Relaxed surfaces of Ni (Fm-3m)

Miller indices refer to the conventional cell with roughly a = 3.5 Å. A slab's termination, or an adsorbate's site, needn't be the most stable one. Unless it was free, the lattice is the bulk crystal's, which may come from another functional.

A (111) slab with S added as an adsorbate (Ni35S, net moment 26.5 μB), relaxed in r2SCAN with the first 21 atoms held:
36
Lattice="-1.2298 6.3901 0 -6.1488 2.13 0 0 0 22.0128" pbc="T T F"
Ni 0 0 5.764
Ni -3.689 2.13 5.764
Ni -1.23 2.13 5.764
Ni -4.919 4.26 5.764
Ni -2.46 4.26 5.764
Ni -6.149 6.39 5.764
Ni -3.689 6.39 5.764
Ni -2.46 1.42 7.747
Ni -6.149 3.55 7.747
Ni -3.689 3.55 7.747
Ni -1.23 3.55 7.747
Ni -4.919 5.68 7.747
Ni -2.46 5.68 7.747
Ni -6.149 7.81 7.747
Ni -1.23 0.71 9.756
Ni -4.919 2.84 9.756
Ni -2.46 2.84 9.756
Ni -6.149 4.97 9.756
Ni -3.689 4.97 9.756
Ni -1.23 4.97 9.756
Ni -4.919 7.1 9.756
Ni -3.681 2.127 11.767
Ni -1.227 2.126 11.765
Ni -4.926 4.254 11.767
Ni -2.461 4.269 11.767
Ni -6.149 6.39 11.766
Ni -3.687 6.394 11.765
Ni -1.234 6.39 11.765
Ni -3.689 3.55 13.717
Ni -1.229 3.566 13.747
Ni -4.933 5.672 13.747
Ni -6.135 7.802 13.747
Ni -2.5 1.438 13.795
Ni -6.113 3.576 13.795
Ni -2.455 5.636 13.795
S -1.23 0.71 15.356

A (111) slab with S added as an adsorbate (Ni35S, net moment 26.5 μB), relaxed in r2SCAN with the first 21 atoms held:
36
Lattice="-1.2298 6.3901 0 -6.1488 2.13 0 0 0 22.0128" pbc="T T F"
Ni 0 0 5.764
Ni -3.689 2.13 5.764
Ni -1.23 2.13 5.764
Ni -4.919 4.26 5.764
Ni -2.46 4.26 5.764
Ni -6.149 6.39 5.764
Ni -3.689 6.39 5.764
Ni -2.46 1.42 7.747
Ni -6.149 3.55 7.747
Ni -3.689 3.55 7.747
Ni -1.23 3.55 7.747
Ni -4.919 5.68 7.747
Ni -2.46 5.68 7.747
Ni -6.149 7.81 7.747
Ni -1.23 0.71 9.756
Ni -4.919 2.84 9.756
Ni -2.46 2.84 9.756
Ni -6.149 4.97 9.756
Ni -3.689 4.97 9.756
Ni -1.23 4.97 9.756
Ni -4.919 7.1 9.756
Ni -0.01 0.005 11.768
Ni -3.685 2.141 11.763
Ni -1.222 2.121 11.763
Ni -2.459 4.249 11.768
Ni -4.919 4.26 11.757
Ni -6.14 6.396 11.768
Ni -3.701 6.388 11.763
Ni -2.46 1.42 13.727
Ni -1.239 3.555 13.734
Ni -2.45 5.686 13.734
Ni -6.148 7.799 13.734
Ni -6.177 3.527 13.807
Ni -3.655 3.537 13.807
Ni -4.925 5.716 13.807
S -4.919 4.26 15.382
